Relaxed structures: Ia-3 Dy2O3(110) on Fm-3m SrS(100)

2 cells of Dy2O3(110) on 9 of SrS(100), with [1-1-1] along [01-3]; the film is strained by +4.7% and −1.3% in the plane and −1.3% along its normal. The learned potential PET-MAD placed the film on the substrate, for up to three pairs of terminations. DFT then relaxed up to 6 Å on each side of the interface, with the rest of the substrate held and the rest of the film rigid, and the same atoms of each slab alone.

The strained slab of Ia-3 Dy2O3(110) alone (80 Dy and 120 O atoms), relaxed in r2SCAN+rVV10:
200
Lattice="4.2603 8.5205 0 -17.041 4.2603 0 0 0 30.24" pbc="T T F"
O -15.172 6.887 6.639
O -4.522 9.018 6.639
O -3.895 5.53 6.716
O -10.286 11.92 6.715
Dy -5.084 3.678 6.854
O -9.897 4.104 6.866
O 0.754 6.234 6.867
Dy -11.475 10.069 6.854
O -5.703 1.503 6.995
Dy -16.165 4.977 7.025
Dy -10.9 5.996 7.045
Dy -5.514 7.108 7.025
O -12.093 7.893 6.994
Dy -0.25 8.126 7.045
O -0.845 2.084 7.19
Dy 0.341 4.084 7.184
O -7.235 8.475 7.19
Dy -6.05 10.474 7.184
O -6.64 4.997 7.287
O -13.031 11.387 7.287
Dy -13.771 7.112 8.332
Dy -3.12 9.243 8.333
O -9.467 6.519 8.511
O 1.184 8.649 8.511
O -3.952 3.489 8.63
Dy -8.355 4.527 8.613
O -12.221 5.403 8.611
Dy 2.295 6.657 8.613
O -1.57 7.533 8.611
O -10.342 9.879 8.63
Dy -13.629 3.506 8.725
Dy -2.978 5.637 8.726
O -8.883 2.297 8.844
O -1.165 4.379 8.848
O 1.768 4.427 8.844
O -7.555 10.769 8.848
Dy -2.098 2.227 8.945
O -15.145 5.235 8.925
O -4.494 7.365 8.925
Dy -8.488 8.617 8.945
O -6.734 4.843 10.246
O -13.124 11.234 10.246
O -12.685 7.767 10.31
O -2.034 9.897 10.31
Dy -10.934 6.273 10.361
Dy -0.284 8.403 10.361
O -0.496 2.173 10.52
O -6.887 8.563 10.52
Dy -5.075 3.323 10.598
Dy 0.272 4.387 10.583
O -9.62 4.465 10.611
O 1.031 6.595 10.611
Dy -11.466 9.714 10.598
Dy -6.119 10.778 10.583
Dy -16.233 4.639 10.822
O -3.836 5.272 10.83
Dy -5.582 6.77 10.823
O -10.227 11.663 10.83
O -3.415 1.766 10.897
O -9.806 8.156 10.897
Dy -7.978 4.44 12.178
O -11.978 5.678 12.236
Dy 2.672 6.57 12.178
O -1.328 7.808 12.236
O -8.966 2.247 12.338
O -1.259 4.333 12.251
O 1.685 4.377 12.338
O -7.649 10.724 12.251
Dy -1.799 2.106 12.424
Dy -13.521 7.396 12.399
Dy -8.19 8.496 12.424
Dy -2.87 9.526 12.399
O -14.932 5.548 12.477
O -4.281 7.678 12.477
O -6.167 3.176 12.564
Dy -13.344 3.865 12.643
Dy -2.693 5.995 12.643
O -7.073 6.511 12.598
O 3.578 8.642 12.598
O -12.557 9.567 12.564
O -3.411 1.612 13.941
O -9.801 8.003 13.941
O -9.199 4.563 14.038
Dy 0.23 4.62 14.03
O 1.452 6.693 14.038
Dy -6.16 11.01 14.03
O -4.235 5.214 14.141
O -10.625 11.604 14.141
Dy -16.252 4.92 14.257
Dy -10.926 5.984 14.257
Dy -5.602 7.05 14.257
Dy -0.275 8.114 14.257
O -0.578 2.494 14.376
O -6.969 8.885 14.376
Dy -5.039 3.088 14.484
O -12.653 7.404 14.475
Dy -11.43 9.479 14.484
O -2.002 9.535 14.475
O -12.051 3.964 14.572
O -1.4 6.094 14.572
Dy -2.119 1.714 15.872
O -14.779 5.456 15.916
O -4.128 7.586 15.916
Dy -8.51 8.104 15.872
O -9.294 2.402 15.95
O 1.356 4.533 15.95
O -6.92 6.419 16.04
O 3.731 8.549 16.04
Dy -13.661 3.475 16.09
Dy -8.33 4.574 16.114
Dy -3.011 5.605 16.09
Dy 2.32 6.705 16.114
O -6.495 3.33 16.175
O -12.885 9.72 16.175
O -3.553 3.375 16.263
O -9.875 6.288 16.278
Dy -13.871 7.532 16.335
O 0.776 8.419 16.278
Dy -3.22 9.662 16.335
O -9.943 9.765 16.263
O -12.043 3.786 17.624
O -1.393 5.917 17.624
O -0.973 2.434 17.694
Dy -16.263 5.183 17.701
Dy -5.612 7.313 17.701
O -7.363 8.824 17.694
Dy -5.068 3.324 17.947
Dy 0.258 4.387 17.946
O -12.23 7.503 17.879
O -1.58 9.633 17.879
Dy -11.458 9.714 17.947
Dy -6.132 10.777 17.946
O -4.298 5.533 18.016
O -10.688 11.923 18.016
O -9.164 4.21 18.197
Dy -10.914 5.721 18.191
O 1.487 6.34 18.197
Dy -0.263 7.851 18.191
O -15.134 7.119 18.269
O -4.484 9.249 18.269
O -0.282 0.324 19.605
O -6.599 3.273 19.619
Dy -13.282 3.382 19.556
Dy -2.631 5.512 19.556
O -6.672 6.714 19.605
O -12.99 9.664 19.619
O -3.643 3.294 19.707
O -10.033 9.685 19.707
Dy -1.81 2.07 19.753
Dy -13.517 7.415 19.801
Dy -8.2 8.46 19.753
Dy -2.867 9.545 19.801
O -9.605 6.618 19.851
O 1.046 8.748 19.851
O -0.816 4.251 19.983
Dy -8.038 4.945 19.982
O -12.391 5.464 19.957
Dy 2.612 7.075 19.982
O -1.741 7.594 19.957
O -7.207 10.642 19.983
O -15.163 6.897 21.34
O -4.513 9.027 21.34
Dy -5.121 3.511 21.413
O -3.925 5.599 21.35
Dy -11.511 9.901 21.413
O -10.315 11.989 21.35
O -9.574 4.172 21.549
O 1.077 6.302 21.549
Dy -16.283 4.889 21.681
Dy -10.96 6.032 21.747
Dy -5.632 7.02 21.681
Dy -0.31 8.162 21.747
O -0.982 2.058 21.839
O -12.338 7.814 21.756
O -7.372 8.449 21.839
O -1.687 9.944 21.756
Dy 0.258 4.168 22.004
O -6.75 4.983 22.008
Dy -6.132 10.558 22.004
O -13.141 11.373 22.008
O -12.423 5.255 23.134
O -1.772 7.385 23.134
Dy -13.961 6.902 23.177
Dy -3.31 9.032 23.177
O -3.951 3.445 23.266
Dy -13.682 3.498 23.345
Dy -8.38 4.512 23.308
Dy -3.031 5.628 23.345
Dy 2.27 6.643 23.308
O -10.341 9.836 23.266
O -9.327 6.5 23.359
O 1.323 8.63 23.359
Dy -2.26 2.256 23.541
O -1.277 4.236 23.546
Dy -8.65 8.646 23.541
O -7.667 10.627 23.546
O -8.654 2.39 23.58
O 1.997 4.52 23.58
O -15.226 5.11 23.609
O -4.575 7.24 23.609
